Relaxed surfaces of Ta5W4 (I4/mmm)

Miller indices refer to the conventional cell with roughly a = 3.2 Å, c = 29.0 Å. A slab's termination, or an adsorbate's site, needn't be the most stable one. Unless it was free, the lattice is the bulk crystal's, which may come from another functional.

A (001) slab with Ta4W2 beyond the crystal's formula (9 Ta and 6 W atoms), relaxed in r2SCAN:
15
Lattice="3.2343 0 0 0 3.2343 0 0 0 37.5995" pbc="T T F"
Ta 0 0 7.6
W 1.617 1.617 9.014
Ta 0 0 10.642
Ta 1.617 1.617 12.4
W 0 0 13.953
Ta 1.617 1.617 15.584
W 0 0 17.192
Ta 1.617 1.617 18.8
W 0 0 20.407
Ta 1.617 1.617 22.016
W 0 0 23.647
Ta 1.617 1.617 25.199
Ta 0 0 26.957
W 1.617 1.617 28.586
Ta 0 0 29.999

A (001) slab with Ta4 beyond the crystal's formula (9 Ta and 4 W atoms), relaxed in r2SCAN:
13
Lattice="3.2343 0 0 0 3.2343 0 0 0 34.3627" pbc="T T F"
Ta 0 0 7.523
Ta 1.617 1.617 9.035
Ta 0 0 10.746
W 1.617 1.617 12.353
Ta 0 0 13.958
W 1.617 1.617 15.575
Ta 0 0 17.181
W 1.617 1.617 18.788
Ta 0 0 20.405
W 1.617 1.617 22.009
Ta 0 0 23.616
Ta 1.617 1.617 25.327
Ta 0 0 26.84

A (001) slab with Ta beyond the crystal's formula (6 Ta and 4 W atoms), relaxed in r2SCAN:
10
Lattice="3.2343 0 0 0 3.2343 0 0 0 29.4685" pbc="T T F"
Ta 0 0 7.613
W 1.617 1.617 9.014
Ta 0 0 10.686
W 1.617 1.617 12.299
Ta 0 0 13.858
Ta 1.617 1.617 15.61
W 0 0 17.17
Ta 1.617 1.617 18.782
W 0 0 20.455
Ta 1.617 1.617 21.855

A (001) slab with Ta3W2 beyond the crystal's formula (8 Ta and 6 W atoms), relaxed in r2SCAN:
14
Lattice="3.2343 0 0 0 3.2343 0 0 0 35.906" pbc="T T F"
Ta 0 0 7.615
W 1.617 1.617 9.015
Ta 0 0 10.69
W 1.617 1.617 12.286
Ta 0 0 13.888
W 1.617 1.617 15.512
Ta 0 0 17.083
Ta 1.617 1.617 18.823
W 0 0 20.394
Ta 1.617 1.617 22.018
W 0 0 23.62
Ta 1.617 1.617 25.216
W 0 0 26.891
Ta 1.617 1.617 28.291

A (001) slab with Ta3 beyond the crystal's formula (8 Ta and 4 W atoms), relaxed in r2SCAN:
12
Lattice="3.2343 0 0 0 3.2343 0 0 0 32.6797" pbc="T T F"
Ta 0 0 7.456
Ta 1.617 1.617 9.047
W 0 0 10.616
Ta 1.617 1.617 12.279
W 0 0 13.879
Ta 1.617 1.617 15.46
Ta 0 0 17.22
W 1.617 1.617 18.801
Ta 0 0 20.401
W 1.617 1.617 22.064
Ta 0 0 23.633
Ta 1.617 1.617 25.224

A (001) slab with Ta5W2 beyond the crystal's formula (10 Ta and 6 W atoms), relaxed in r2SCAN:
16
Lattice="3.2343 0 0 0 3.2343 0 0 0 39.1428" pbc="T T F"
Ta 0 0 7.5
Ta 1.617 1.617 9.077
W 0 0 10.654
Ta 1.617 1.617 12.305
W 0 0 13.884
Ta 1.617 1.617 15.506
W 0 0 17.129
Ta 1.617 1.617 18.696
Ta 0 0 20.446
W 1.617 1.617 22.014
Ta 0 0 23.636
W 1.617 1.617 25.258
Ta 0 0 26.838
W 1.617 1.617 28.489
Ta 0 0 30.066
Ta 1.617 1.617 31.643

A (001) slab with Ta2 beyond the crystal's formula (7 Ta and 4 W atoms), relaxed in r2SCAN:
11
Lattice="3.2343 0 0 0 3.2343 0 0 0 31.2119" pbc="T T F"
Ta 0 0 7.597
Ta 1.617 1.617 9.174
W 0 0 10.75
Ta 1.617 1.617 12.402
W 0 0 13.986
Ta 1.617 1.617 15.606
W 0 0 17.226
Ta 1.617 1.617 18.809
W 0 0 20.462
Ta 1.617 1.617 22.038
Ta 0 0 23.615

A (001) slab with Ta6W2 beyond the crystal's formula (11 Ta and 6 W atoms), relaxed in r2SCAN:
17
Lattice="3.2343 0 0 0 3.2343 0 0 0 40.8258" pbc="T T F"
Ta 0 0 7.464
Ta 1.617 1.617 9.066
W 0 0 10.654
Ta 1.617 1.617 12.276
Ta 0 0 13.997
W 1.617 1.617 15.572
Ta 0 0 17.197
W 1.617 1.617 18.803
Ta 0 0 20.413
W 1.617 1.617 22.023
Ta 0 0 23.629
W 1.617 1.617 25.254
Ta 0 0 26.829
Ta 1.617 1.617 28.55
W 0 0 30.171
Ta 1.617 1.617 31.759
Ta 0 0 33.362
